Relaxed point defects in Ca2Sn3O8 (C2/m)

Each is one defect in a periodic cell, named by the atoms that it adds and removes. Nearby atoms may have rearranged, and its site needn't be the most stable one. Unless it was free, the lattice is the bulk crystal's, which may come from another functional.

One Ca vacancy (Ca9O40Sn15, charge -1, atomic moments summing to 0.8 μB), loosely relaxed in r2SCAN:
64
Lattice="-7.51 -3.1744 5.0658 2.0225 -3.1744 9.9703 -5.6808 9.5232 0.0538" pbc="T T T"
O -1.431 1.408 0.509
O -5.262 3.2 2.13
O -5.238 6.349 2.268
Sn -6.582 4.847 2.567
Sn -6.538 7.893 2.566
O -2.247 3.166 2.754
O -2.233 0.003 2.922
O -7.915 6.366 2.851
Ca -4.027 3.163 4.234
Ca -9.721 6.361 4.318
O -6.082 -1.779 4.513
O -0.582 -1.487 4.519
O -6.071 1.775 4.525
O -6.064 4.581 4.548
Sn -1.861 0.016 4.995
Sn -7.488 3.173 5.059
O -3.309 -1.366 5.547
O -3.218 4.903 5.526
O -3.31 1.396 5.558
O -8.924 1.783 5.586
O -8.913 4.574 5.58
Ca -5.307 -0.012 5.824
Ca -5.255 6.402 5.786
Ca -10.965 3.188 5.886
O -7.134 -3.168 7.074
O -1.44 0.007 7.069
O -7.091 3.168 7.123
O -7.079 0.011 7.264
O -7.07 6.361 7.275
Sn -2.741 -1.636 7.514
Sn -2.744 1.663 7.522
Sn -2.716 4.684 7.511
O -4.058 -3.182 7.633
Sn -8.378 -1.536 7.57
Sn -8.422 1.505 7.57
Sn -8.398 4.822 7.567
O -4.065 3.184 7.838
O -4.051 0.022 7.972
O -9.711 3.162 8.005
O -4.051 6.326 7.952
Ca -0.194 0.005 9.224
Ca -5.866 3.175 9.272
O -2.232 -1.407 9.491
O -2.224 1.402 9.509
O -7.895 1.774 9.547
O -7.901 4.58 9.542
O -8.094 -1.669 9.575
Sn -3.656 0 10.031
Sn -3.666 6.345 10.004
Sn -9.329 3.171 10.077
O -5.085 4.932 10.544
O -5.086 -1.324 10.588
O -5.069 1.431 10.558
O -10.756 4.498 10.635
Ca -1.426 -3.173 10.782
Ca -7.096 -0.045 10.808
O -8.906 3.151 12.15
O -3.224 -3.169 12.221
O -8.898 -0.017 12.29
Sn -4.572 -4.68 12.506
Sn -4.576 -1.668 12.513
O -5.892 -3.174 12.896
O -5.877 0.018 12.982
O -9.727 1.771 14.56

One Sn vacancy (Ca10O40Sn14, charge -4), loosely relaxed in r2SCAN:
64
Lattice="-7.51 -3.1744 5.0658 2.0225 -3.1744 9.9703 -5.6808 9.5232 0.0538" pbc="T T T"
Sn -0.012 0.02 0.105
O -5.338 3.138 2.11
O -5.278 6.236 2.264
Sn -6.604 7.812 2.546
Sn -6.628 4.78 2.559
O -2.577 3.518 2.684
O -7.952 6.251 2.861
O -2.39 -0.359 2.983
Ca -4.028 3.195 4.232
Ca -9.714 6.41 4.311
O -0.392 -1.479 4.491
O -6.087 1.777 4.52
O -6.08 4.563 4.548
O -6.057 -1.771 4.553
Sn -1.805 0.039 4.885
Sn -7.5 3.18 5.11
O -3.256 1.416 5.527
O -3.262 4.979 5.548
O -3.226 -1.378 5.562
O -8.918 1.816 5.583
O -8.935 4.622 5.58
Ca -5.278 6.353 5.819
Ca -5.29 0.026 5.851
Ca -10.965 3.186 5.955
O -6.944 -3.551 7.073
O -1.416 0.008 7.096
O -7.114 3.298 7.136
O -7.056 6.372 7.261
O -6.752 0.394 7.4
Sn -2.684 -1.622 7.512
Sn -2.687 1.66 7.492
Sn -2.733 4.707 7.532
Sn -8.434 1.326 7.583
Sn -8.42 4.876 7.588
O -4.042 -3.104 7.834
O -4.05 3.162 7.801
O -4.021 6.329 7.947
O -4.002 0.017 7.96
O -9.742 3.305 8.021
Ca -6.01 -3.108 9.157
Ca -5.911 3.118 9.195
Ca -0.183 -0.03 9.329
O -2.232 -1.384 9.524
O -2.237 1.437 9.508
O -7.968 1.818 9.584
O -7.899 4.629 9.581
O -7.84 -1.85 9.777
Sn -3.656 0.003 10.011
Sn -9.356 3.231 10.054
O 0.533 -1.869 10.244
O -5.08 -1.404 10.527
O -5.098 1.381 10.527
O -5.081 4.839 10.507
O -10.792 4.616 10.614
Ca -7.141 -0.027 10.724
Ca -1.301 -3.119 10.866
O -8.936 3.211 12.13
O -3.269 -3.171 12.219
O -8.899 0.03 12.25
Sn -4.61 -1.677 12.517
Sn -4.593 -4.692 12.556
O -5.929 -3.18 12.876
O -5.909 -0.026 12.982
O -9.709 1.78 14.543

One Sn vacancy (Ca10O40Sn14, charge -3, atomic moments summing to 0.8 μB), loosely relaxed in r2SCAN:
64
Lattice="-7.51 -3.1744 5.0658 2.0225 -3.1744 9.9703 -5.6808 9.5232 0.0538" pbc="T T T"
O -5.329 3.139 2.11
O -5.274 6.248 2.265
Sn -6.618 4.786 2.557
Sn -6.599 7.821 2.553
O -2.55 3.483 2.689
O -7.945 6.259 2.851
O -2.385 -0.342 2.978
Ca -4.049 3.192 4.251
Ca -9.707 6.398 4.303
O -0.393 -1.456 4.499
O -6.091 1.772 4.526
O -6.055 -1.768 4.555
O -6.083 4.56 4.551
Sn -1.82 0.034 4.885
Sn -7.505 3.178 5.1
Sn -7.489 -3.159 5.176
O -3.263 1.412 5.52
O -3.264 4.977 5.549
O -3.236 -1.383 5.558
O -8.92 1.804 5.586
O -8.928 4.611 5.59
Ca -5.267 0.013 5.824
Ca -5.28 6.359 5.816
Ca -10.974 3.193 5.941
O -6.942 -3.535 7.081
O -1.418 0.016 7.072
O -7.122 3.232 7.144
O -7.055 6.358 7.263
O -6.813 0.319 7.391
Sn -2.686 -1.631 7.506
Sn -2.7 1.663 7.489
Sn -2.741 4.708 7.533
Sn -8.45 1.384 7.585
Sn -8.415 4.862 7.588
O -4.037 -3.119 7.835
O -4.063 3.166 7.801
O -4.011 0.015 7.954
O -9.736 3.269 8.022
O -4.031 6.342 7.972
Ca -5.989 -3.117 9.159
Ca -5.896 3.151 9.23
Ca -0.192 0 9.292
O -2.22 -1.382 9.511
O -2.236 1.433 9.499
O -7.958 1.809 9.574
O -7.9 4.619 9.579
O -7.854 -1.823 9.743
Sn -3.654 0.001 10.01
Sn -9.354 3.224 10.066
O 0.563 -1.833 10.289
O -5.082 -1.403 10.525
O -5.094 1.385 10.525
O -5.079 4.883 10.512
O -10.788 4.612 10.613
Ca -7.133 -0.007 10.752
Ca -1.325 -3.121 10.875
O -8.94 3.205 12.133
O -3.268 -3.171 12.226
O -8.909 0.029 12.249
Sn -4.605 -1.672 12.513
Sn -4.593 -4.692 12.555
O -5.927 -3.177 12.87
O -5.907 -0.024 12.982
O -9.703 1.777 14.541

One interstitial O atom (Ca10O41Sn15, charge -2), loosely relaxed in r2SCAN:
66
Lattice="-7.51 -3.1744 5.0658 2.0225 -3.1744 9.9703 -5.6808 9.5232 0.0538" pbc="T T T"
O -1.426 1.446 0.527
O -4.708 2.003 1.938
O -4.732 4.385 1.951
O -5.301 6.755 2.423
Sn -6.511 5.051 2.533
Sn -6.757 8.034 2.643
O -2.132 3.264 2.821
O -7.999 6.416 2.884
O -2.282 0.158 2.98
Ca -4.077 3.21 3.954
Ca -9.8 6.354 4.335
O -6.097 1.764 4.523
O -6.104 4.629 4.524
O -6.168 -1.853 4.593
O -0.486 -1.285 4.559
Sn -1.858 0.138 5.031
Sn -7.509 3.205 4.982
O -3.3 -1.332 5.496
O -3.312 1.478 5.527
O -3.277 4.934 5.494
O -8.89 1.788 5.56
O -8.96 4.574 5.551
Ca -5.282 0.009 5.768
Ca -5.33 6.376 5.753
Ca -11.117 3.059 6.02
O -1.439 0.047 7.034
O -7.094 3.244 7.091
O -7.159 -3.086 7.156
O -7.016 0.074 7.244
O -7.143 6.384 7.158
Sn -2.789 -1.612 7.48
Sn -8.349 1.59 7.539
Sn -2.794 1.652 7.527
Sn -2.769 4.627 7.484
Sn -8.443 4.873 7.533
Sn -8.373 -1.424 7.551
O -4.12 -3.152 7.778
O -4.117 3.165 7.861
O -4.033 0.015 8.009
O -9.714 3.19 7.999
O -4.149 6.263 7.966
Ca -0.176 0.023 9.167
Ca -5.887 -3.141 9.272
Ca -5.889 3.208 9.307
O -2.114 -1.381 9.358
O -2.106 1.409 9.398
O -7.881 -1.689 9.544
O -7.859 1.828 9.545
O -7.975 4.63 9.54
Sn -9.353 3.169 10.065
Sn -3.726 6.294 10.06
Sn -3.388 0.015 10.285
O -5.003 -1.389 10.549
O -5.017 1.434 10.549
O -10.819 4.54 10.59
O -5.21 5.005 10.605
Ca -7.003 0.036 10.839
Ca -1.593 -3.014 10.888
O -8.993 3.074 12.144
O -8.928 -0.023 12.215
O -3.245 -3.554 12.388
Sn -4.46 -1.841 12.505
Sn -4.694 -4.846 12.562
O -5.932 -3.226 12.781
O -5.676 0.021 12.878
O -9.825 1.711 14.569

One interstitial Sn atom (Ca10O40Sn16, charge +4), loosely relaxed in r2SCAN:
66
Lattice="-7.51 -3.1744 5.0658 2.0225 -3.1744 9.9703 -5.6808 9.5232 0.0538" pbc="T T T"
O -1.32 1.621 0.451
O -5.264 3.141 2.101
O -5.271 6.385 2.237
Sn -6.553 4.841 2.541
Sn -0.942 1.621 2.585
Sn -6.635 7.855 2.574
O -2.192 3.182 2.783
O -7.917 6.311 2.88
O -2.244 0.032 2.959
Ca -3.963 3.219 4.242
Ca -9.664 6.306 4.312
O -0.367 -1.388 4.464
O -6.006 4.499 4.517
O -6.214 -1.558 4.614
O -6.19 1.55 4.611
Sn -1.74 0.003 5.036
Sn -7.509 -0.002 5.066
Sn -7.483 3.231 5.064
O -3.165 -1.426 5.505
O -3.154 1.453 5.527
O -8.804 1.555 5.514
O -8.966 4.487 5.581
O -3.223 4.957 5.551
Ca -5.297 6.33 5.801
Ca -4.856 0.004 5.89
Ca -11.035 3.216 5.873
O -7.169 -3.127 7.094
O -7.063 -0.008 7.055
O -1.451 -0.002 7.08
O -7.133 3.121 7.103
O -7.081 6.3 7.267
Sn -2.739 -1.727 7.5
Sn -2.747 1.725 7.531
Sn -2.722 4.708 7.523
Sn -8.427 1.551 7.647
Sn -8.442 4.814 7.562
O -4.11 -3.202 7.71
O -4.084 3.222 7.821
O -4.034 0.001 7.951
O -9.747 3.131 7.992
O -4.032 6.399 7.985
Ca -0.632 -0.004 9.145
Ca -5.857 -3.195 9.186
Ca -5.87 3.188 9.286
O -2.33 -1.455 9.504
O -2.322 1.426 9.528
O -7.944 4.562 9.535
O -7.856 -1.744 9.563
O -7.889 1.762 9.573
Sn -3.747 -0.006 9.994
Sn -3.684 6.289 10.024
Sn -9.338 3.173 10.078
O -5.139 -1.434 10.535
O -5.119 1.384 10.569
O -10.787 4.584 10.579
O -5.161 5.021 10.568
Ca -1.524 -3.221 10.791
Ca -7.138 0.017 10.911
O -8.925 3.213 12.163
O -3.292 -3.184 12.252
Sn -4.564 -4.731 12.45
Sn -4.543 -1.624 12.447
O -8.885 0.025 12.388
O -5.929 -3.172 13.046
O -5.826 -0.049 13.005
O -9.71 1.86 14.572

One interstitial Sn atom (Ca10O40Sn16, charge +2), loosely relaxed in r2SCAN:
66
Lattice="-7.51 -3.1744 5.0658 2.0225 -3.1744 9.9703 -5.6808 9.5232 0.0538" pbc="T T T"
Sn -5.661 9.477 0.087
O -1.433 1.357 0.555
Sn -3.771 5.121 1.826
O -5.336 3.248 2.141
O -5.388 6.292 2.411
Sn -6.828 4.827 2.642
Sn -6.656 7.891 2.597
O -2.253 3.236 2.806
O -8.047 6.401 2.88
O -2.269 0.01 2.98
Ca -4.03 3.105 4.357
Ca -9.767 6.465 4.381
O -0.431 -1.401 4.508
O -6.01 1.746 4.541
O -6.035 4.565 4.537
O -6.112 -1.788 4.562
Sn -1.835 -0.008 5.045
Sn -7.314 3.153 5.197
O -3.283 1.368 5.548
O -3.259 4.956 5.501
O -3.269 -1.379 5.592
O -8.798 1.74 5.604
O -8.777 4.601 5.559
Ca -5.305 -0.06 5.84
Ca -5.316 6.375 5.833
O -1.465 0.018 7.121
O -7.133 -3.196 7.161
O -7.056 3.174 7.217
O -7.06 -0.055 7.332
O -7.087 6.365 7.32
Sn -2.839 1.637 7.5
Sn -2.838 4.718 7.478
Sn -2.751 -1.664 7.559
Sn -8.447 -1.537 7.584
Sn -8.293 1.503 7.631
Sn -8.443 4.86 7.582
O -4.102 -3.164 7.814
O -4.131 3.175 7.774
O -4.106 0.002 7.993
O -4.092 6.35 7.991
O -9.685 3.171 8.052
Ca -0.177 -0.133 9.22
Ca -5.886 -3.196 9.272
Ca -5.868 3.204 9.323
O -2.255 1.434 9.503
O -7.952 -1.776 9.561
O -2.281 -1.372 9.551
O -7.891 1.78 9.605
O -7.914 4.592 9.561
Sn -3.754 -0.021 10.027
Sn -9.314 3.199 10.118
O -5.138 -1.405 10.61
O -5.143 1.391 10.603
O -10.781 4.568 10.621
O -5.063 4.921 10.583
Ca -1.469 -3.182 10.799
Ca -7.158 -0.038 10.784
O -8.972 3.169 12.165
O -3.259 -3.181 12.251
O -8.967 -0.01 12.27
Sn -4.598 -4.696 12.547
Sn -4.603 -1.697 12.568
O -5.937 -3.189 12.862
O -5.993 -0.032 13.101
Ca -8.19 0.066 14.386
O -9.711 1.749 14.503

One interstitial Sn atom (Ca10O40Sn16, charge +3, atomic moments summing to 0.7 μB), loosely relaxed in r2SCAN:
66
Lattice="-7.51 -3.1744 5.0658 2.0225 -3.1744 9.9703 -5.6808 9.5232 0.0538" pbc="T T T"
O -1.332 1.607 0.452
O -5.264 3.148 2.095
O -5.269 6.383 2.232
Sn -6.555 4.841 2.54
Sn -0.943 1.625 2.586
Sn -6.633 7.854 2.575
O -2.204 3.182 2.792
O -7.919 6.312 2.885
O -2.244 0.024 2.966
Ca -3.975 3.214 4.241
Ca -9.672 6.309 4.309
O -0.363 -1.394 4.471
O -6.007 4.508 4.52
O -6.201 -1.572 4.615
O -6.178 1.566 4.609
Sn -1.739 -0.003 5.039
Sn -7.509 -0.002 5.067
Sn -7.484 3.233 5.063
O -3.168 -1.43 5.505
O -3.158 1.449 5.521
O -8.817 1.57 5.512
O -3.229 4.952 5.545
O -8.969 4.497 5.58
Ca -5.292 6.329 5.807
Ca -4.858 0.002 5.887
Ca -11.025 3.212 5.876
O -7.166 -3.138 7.101
O -7.059 -0.009 7.071
O -1.449 -0.005 7.083
O -7.132 3.132 7.108
O -7.079 6.303 7.267
Sn -2.738 -1.726 7.505
Sn -2.747 1.722 7.527
Sn -2.724 4.709 7.52
Sn -8.427 1.546 7.646
Sn -8.441 4.814 7.565
O -4.109 -3.2 7.72
O -4.085 3.218 7.82
O -4.034 0.002 7.948
O -9.748 3.136 7.995
O -4.034 6.389 7.981
Ca -0.628 -0.003 9.146
Ca -5.86 -3.194 9.19
Ca -5.875 3.19 9.281
O -2.327 -1.452 9.511
O -2.318 1.428 9.528
O -7.94 4.566 9.542
O -7.856 -1.751 9.571
O -7.889 1.766 9.579
Sn -3.747 -0.001 9.991
Sn -3.683 6.289 10.025
Sn -9.339 3.173 10.08
O -5.14 -1.427 10.525
O -5.123 1.39 10.561
O -10.789 4.58 10.573
O -5.161 5.012 10.565
Ca -1.512 -3.217 10.792
Ca -7.136 0.017 10.907
O -3.282 -3.184 12.243
O -8.923 3.208 12.161
Sn -4.564 -4.728 12.45
Sn -4.543 -1.626 12.443
O -8.886 0.023 12.379
O -5.933 -3.171 13.029
O -5.829 -0.038 12.998
O -9.709 1.849 14.573

O in place of one Ca atom (Ca9O41Sn15, charge +2, atomic moments summing to 1.7 μB), loosely relaxed in r2SCAN:
65
Lattice="-7.51 -3.1744 5.0658 2.0225 -3.1744 9.9703 -5.6808 9.5232 0.0538" pbc="T T T"
O -1.424 1.415 0.511
O -5.329 3.065 2.062
O -5.281 6.271 2.207
Sn -6.54 7.859 2.503
Sn -6.641 4.812 2.556
O -2.228 3.117 2.828
O -7.937 6.35 2.81
O -2.239 -0.042 2.915
Ca -4.035 3.163 4.268
Ca -9.751 6.365 4.251
O -6.11 -1.747 4.488
O -0.6 -1.521 4.497
O -6.12 4.555 4.519
O -6.063 1.771 4.588
Sn -1.929 -0.039 4.964
Sn -7.513 3.156 5.071
O -3.301 1.368 5.522
O -3.28 4.931 5.522
O -3.346 -1.448 5.63
O -8.921 1.779 5.615
O -8.947 4.61 5.637
Ca -5.297 6.354 5.813
Ca -5.332 -0.023 5.868
Ca -10.973 3.227 5.878
O -1.41 0.026 7.027
O -7.114 -3.209 7.069
O -7.065 3.147 7.126
O -7.073 -0.026 7.332
O -7.273 6.355 7.313
Sn -2.682 -1.52 7.55
Sn -2.705 1.715 7.462
Sn -2.764 4.703 7.507
Sn -8.372 -1.584 7.552
Sn -8.42 1.467 7.588
Sn -8.351 4.698 7.58
O -4.073 3.172 7.813
O -4.101 6.345 7.939
O -4.004 0.072 7.982
O -9.731 3.17 7.996
O -4.357 -2.842 8.361
Ca -0.132 0.033 9.209
Ca -5.845 3.125 9.282
O -5.18 -2.72 9.41
O -2.181 -1.349 9.511
O -2.138 1.477 9.453
O -7.964 4.603 9.547
O -8.043 -1.782 9.574
O -7.915 1.789 9.551
Sn -3.514 0.117 9.998
Sn -3.674 6.354 9.989
Sn -9.371 3.16 10.068
O -5.028 -1.553 10.183
O -5.101 1.262 10.544
O -5.091 4.924 10.505
O -10.822 4.496 10.601
Ca -1.405 -3.177 10.775
Ca -7.169 -0.031 10.782
O -3.254 -3.182 12.149
O -8.963 3.175 12.12
O -8.909 0.048 12.224
Sn -4.607 -4.693 12.482
Sn -4.521 -1.71 12.62
O -5.908 -3.138 12.794
O -5.872 -0.085 12.93
O -9.734 1.796 14.536

O in place of one Ca atom (Ca9O41Sn15, charge -2), loosely relaxed in r2SCAN:
65
Lattice="-7.51 -3.1744 5.0658 2.0225 -3.1744 9.9703 -5.6808 9.5232 0.0538" pbc="T T T"
O -1.437 1.385 0.484
O -5.248 3.151 2.121
O -5.258 6.321 2.217
Sn -6.582 4.805 2.522
O -2.309 3.201 2.612
Sn -6.569 7.864 2.561
O -7.935 6.299 2.776
O -2.26 -0.03 2.885
Ca -3.98 3.137 4.222
Ca -9.71 6.349 4.309
O -6.078 -1.826 4.527
O -0.603 -1.487 4.495
O -6.055 4.571 4.504
O -6.04 1.77 4.572
Sn -1.883 0.011 4.973
Sn -7.474 3.174 5.045
O -3.305 -1.379 5.516
O -8.919 1.794 5.531
O -8.899 4.558 5.53
O -3.222 4.878 5.518
O -3.387 1.364 5.585
Ca -5.305 -0.068 5.846
Ca -5.259 6.421 5.756
Ca -10.952 3.193 5.867
O -1.453 -0.002 7.047
O -7.172 -3.18 7.081
O -7.109 3.171 7.11
O -7.118 0.012 7.218
O -7.023 6.337 7.244
Sn -2.736 -1.691 7.485
Sn -8.417 -1.53 7.55
Sn -8.45 1.509 7.52
Sn -2.767 1.638 7.512
Sn -2.751 4.667 7.518
Sn -8.414 4.846 7.543
O -4.043 -3.191 7.637
O -4.093 3.159 7.855
O -4.038 -0.014 7.985
O -9.731 3.165 7.978
O -4.052 6.304 7.955
Ca -0.176 -0.006 9.199
Ca -5.891 3.131 9.277
O -2.128 -1.398 9.449
O -2.207 1.405 9.503
O -7.929 1.777 9.501
O -7.899 4.557 9.53
O -8.379 -1.512 9.55
Sn -3.575 -0.032 10.012
Sn -3.674 6.319 10.015
O -6.065 -1.7 10.081
Sn -9.347 3.173 10.056
O -4.634 -1.717 10.531
O -5.074 1.286 10.521
O -5.097 4.899 10.526
O -10.746 4.489 10.652
Ca -1.438 -3.197 10.761
Ca -7.215 0.008 10.83
O -8.905 3.098 12.14
O -3.149 -3.241 12.344
O -8.937 -0.03 12.339
Sn -4.546 -4.727 12.515
Sn -4.512 -1.73 12.585
O -5.842 -3.211 12.933
O -5.831 -0.071 12.931
O -9.736 1.751 14.563

O in place of one Ca atom (Ca9O41Sn15, charge -4), loosely relaxed in r2SCAN:
65
Lattice="-7.51 -3.1744 5.0658 2.0225 -3.1744 9.9703 -5.6808 9.5232 0.0538" pbc="T T T"
O -1.326 1.324 0.561
O -2.377 3.324 2.042
O -5.246 3.154 2.143
O -5.217 6.3 2.219
Sn -6.578 4.802 2.509
Sn -6.52 7.844 2.605
O -7.927 6.301 2.726
O -2.207 -0.039 2.93
Ca -3.788 3.064 4.106
O -1.677 2.447 4.283
Ca -9.612 6.383 4.322
O -6.009 -1.839 4.53
O -0.737 -1.706 4.549
O -6.006 1.76 4.549
O -5.989 4.612 4.501
Sn -1.732 0.098 5.011
Sn -7.372 3.233 5.062
Sn -13.138 6.269 5.125
O -3.24 -1.344 5.547
O -8.817 1.903 5.499
O -3.185 4.884 5.521
O -8.822 4.621 5.575
O -3.405 1.292 5.699
Ca -5.218 6.382 5.788
Ca -5.263 -0.068 5.86
Ca -10.904 3.16 5.883
O -7.075 -3.293 7.05
O -1.386 0.008 7.117
O -7.058 3.189 7.142
O -7.049 0.013 7.327
O -6.952 6.337 7.328
Sn -2.664 -1.669 7.491
Sn -8.45 1.491 7.507
Sn -2.733 1.618 7.575
Sn -8.368 4.863 7.576
O -3.983 -3.162 7.68
Sn -8.329 -1.562 7.692
O -4.018 3.181 7.906
O -4.015 -0.049 8.024
O -9.697 3.197 7.995
O -3.979 6.274 7.971
Ca -5.859 3.134 9.296
O -7.441 -2.343 9.49
O -2.153 -1.444 9.51
Ca -0.164 -0.01 9.488
O -7.88 1.794 9.486
O -2.206 1.368 9.551
O -7.872 4.574 9.568
Sn -3.625 -0.093 10.057
Sn -9.305 3.167 10.072
Ca -7.213 -0.296 10.544
O -5.027 1.369 10.496
O -5.063 4.877 10.54
O -5.033 -1.409 10.635
O -10.724 4.483 10.67
Ca -1.362 -3.198 10.808
O -8.86 3.123 12.144
O -3.19 -3.198 12.257
O -8.858 -0.082 12.3
Sn -4.537 -4.71 12.539
Sn -4.577 -1.696 12.561
Sn -10.156 1.467 12.563
O -5.857 -3.228 13.012
O -5.833 0.007 12.995
O -9.639 1.725 14.543

O in place of one Ca atom (Ca9O41Sn15, charge +3, atomic moments summing to 0.8 μB), loosely relaxed in r2SCAN:
65
Lattice="-7.51 -3.1744 5.0658 2.0225 -3.1744 9.9703 -5.6808 9.5232 0.0538" pbc="T T T"
O -1.419 1.42 0.507
O -5.318 3.064 2.064
O -5.283 6.265 2.219
Sn -6.548 7.846 2.517
Sn -6.643 4.807 2.56
O -7.945 6.336 2.82
O -2.244 -0.036 2.907
O -2.207 3.108 2.893
Ca -4.052 3.194 4.295
Ca -9.74 6.349 4.275
O -6.095 -1.757 4.52
O -0.612 -1.502 4.503
O -6.13 4.541 4.528
O -6.061 1.752 4.571
Sn -1.963 -0.052 4.957
Sn -7.518 3.132 5.058
O -3.31 1.375 5.508
O -3.314 5.091 5.526
O -3.36 -1.458 5.644
O -8.921 1.757 5.621
O -8.945 4.591 5.637
Ca -5.423 6.338 5.839
Ca -5.327 -0.02 5.885
Ca -10.977 3.224 5.898
O -1.418 0.037 7.015
O -7.115 -3.219 7.086
O -7.06 3.137 7.119
O -7.065 -0.047 7.336
O -7.294 6.355 7.335
Sn -2.701 1.735 7.44
Sn -8.367 -1.595 7.54
Sn -2.777 4.728 7.517
Sn -2.689 -1.505 7.557
Sn -8.393 1.449 7.579
Sn -8.352 4.686 7.574
O -4.085 3.196 7.749
O -4.095 6.376 7.947
O -4.001 0.092 7.986
O -9.701 3.146 8.019
O -4.353 -2.85 8.376
Ca -0.126 0.033 9.183
Ca -5.804 3.118 9.267
O -5.169 -2.719 9.431
O -2.129 1.509 9.428
O -2.18 -1.333 9.512
O -7.862 1.764 9.548
O -7.962 4.619 9.547
O -8.064 -1.777 9.58
Sn -3.492 0.147 9.999
Sn -3.669 6.343 10.012
Sn -9.259 3.136 10.068
O -5.033 -1.545 10.174
O -5.088 1.265 10.546
O -5.086 4.919 10.509
O -10.887 4.399 10.577
Ca -1.39 -3.165 10.763
Ca -7.14 -0.036 10.791
O -3.285 -3.211 12.075
O -8.938 0.092 12.147
O -8.965 3.209 12.117
Sn -4.599 -4.697 12.539
Sn -4.513 -1.714 12.603
O -5.906 -3.151 12.751
O -5.872 -0.101 12.922
O -9.736 1.791 14.533

O in place of one Ca atom (Ca9O41Sn15, charge +1, atomic moments summing to 0.9 μB), loosely relaxed in r2SCAN:
65
Lattice="-7.51 -3.1744 5.0658 2.0225 -3.1744 9.9703 -5.6808 9.5232 0.0538" pbc="T T T"
O -1.413 1.418 0.52
O -5.346 3.05 2.057
O -5.294 6.258 2.19
Sn -6.67 4.813 2.53
Sn -6.566 7.845 2.535
O -2.27 3.157 2.735
O -7.991 6.317 2.705
O -2.255 -0.028 2.918
Ca -4.01 3.151 4.247
Ca -9.728 6.385 4.241
O -6.099 -1.748 4.494
O -0.649 -1.574 4.489
O -6.124 4.566 4.493
O -6.056 1.782 4.598
Sn -1.851 -0.025 4.969
Sn -7.504 3.177 5.072
O -3.29 1.358 5.534
O -3.286 4.919 5.527
O -3.338 -1.435 5.638
O -8.922 1.816 5.599
O -8.938 4.634 5.644
Ca -5.299 6.386 5.775
Ca -5.305 -0.023 5.866
Ca -10.977 3.236 5.878
O -7.126 -3.211 7.084
O -1.387 0.033 7.053
O -7.071 3.16 7.132
O -7.075 -0.005 7.308
O -7.247 6.354 7.326
Sn -2.663 -1.521 7.537
Sn -2.706 1.709 7.468
Sn -2.775 4.707 7.52
Sn -8.383 -1.561 7.579
Sn -8.432 1.473 7.573
Sn -8.351 4.716 7.594
O -4.073 3.165 7.847
O -3.997 0.058 7.987
O -9.734 3.191 8
O -4.105 6.346 7.95
O -4.314 -2.874 8.332
Ca -0.133 0.035 9.245
Ca -5.857 3.128 9.319
O -5.161 -2.76 9.379
O -2.168 -1.359 9.508
O -2.145 1.472 9.467
O -7.935 1.79 9.542
O -8.059 -1.726 9.567
O -7.952 4.597 9.56
Sn 2.014 -3.168 9.957
Sn -3.512 0.095 9.995
Sn -9.381 3.164 10.082
O -5.006 -1.609 10.17
O -5.113 1.22 10.52
O -5.087 4.93 10.516
O -10.8 4.521 10.607
Ca -1.391 -3.176 10.791
Ca -7.202 -0.049 10.767
O -8.965 3.164 12.13
O -3.254 -3.183 12.164
O -8.915 0.05 12.252
Sn -4.607 -4.702 12.49
Sn -4.527 -1.716 12.638
O -5.908 -3.147 12.823
O -5.878 -0.094 12.925
O -9.728 1.801 14.546

O in place of one Ca atom (Ca9O41Sn15, charge -1, atomic moments summing to 0.9 μB), loosely relaxed in r2SCAN:
65
Lattice="-7.51 -3.1744 5.0658 2.0225 -3.1744 9.9703 -5.6808 9.5232 0.0538" pbc="T T T"
O -1.436 1.398 0.506
O -5.34 3.079 2.066
O -5.261 6.3 2.219
Sn -6.618 4.828 2.545
Sn -6.553 7.863 2.567
O -2.274 3.167 2.716
O -7.945 6.328 2.796
O -2.246 0.002 2.92
Ca -4.008 3.15 4.233
Ca -9.715 6.361 4.32
O -6.091 -1.775 4.501
O -0.574 -1.501 4.499
O -6.058 4.551 4.501
O -6.049 1.764 4.582
Sn -1.842 -0.004 4.994
Sn -7.482 3.17 5.075
O -3.302 -1.366 5.529
O -3.224 4.884 5.527
O -3.302 1.388 5.55
O -8.91 1.771 5.561
O -8.894 4.563 5.552
Ca -5.264 6.399 5.77
Ca -5.293 -0.049 5.856
Ca -10.943 3.216 5.884
O -7.156 -3.18 7.083
O -1.453 -0.009 7.082
O -7.102 3.17 7.128
O -7.088 0.003 7.272
O -7.035 6.354 7.284
Sn -2.759 -1.693 7.491
Sn -2.734 1.66 7.495
Sn -2.737 4.686 7.52
Sn -8.394 -1.539 7.575
Sn -8.434 1.496 7.55
Sn -8.413 4.851 7.563
O -4.063 -3.197 7.66
O -4.063 3.164 7.848
O -4.052 0.022 7.974
O -9.713 3.147 7.991
O -4.059 6.314 7.957
Ca -0.196 -0.017 9.22
Ca -5.881 3.167 9.271
O -2.266 -1.411 9.498
O -2.185 1.43 9.495
O -7.915 1.768 9.533
O -7.901 4.557 9.541
O -8.109 -1.648 9.584
O -5.65 -2.345 9.659
Sn -3.597 0.051 9.984
Sn -3.667 6.341 10.011
Sn -9.346 3.171 10.068
O -5.124 -1.411 10.526
O -5.093 1.338 10.532
O -5.084 4.92 10.542
O -10.766 4.49 10.626
Ca -1.422 -3.194 10.764
Ca -7.189 0.009 10.819
O -8.912 3.129 12.145
O -3.247 -3.183 12.193
O -8.907 -0.006 12.301
Sn -4.58 -4.72 12.489
Sn -4.563 -1.719 12.617
O -5.9 -3.195 12.88
O -5.863 -0.059 12.951
O -9.728 1.775 14.564
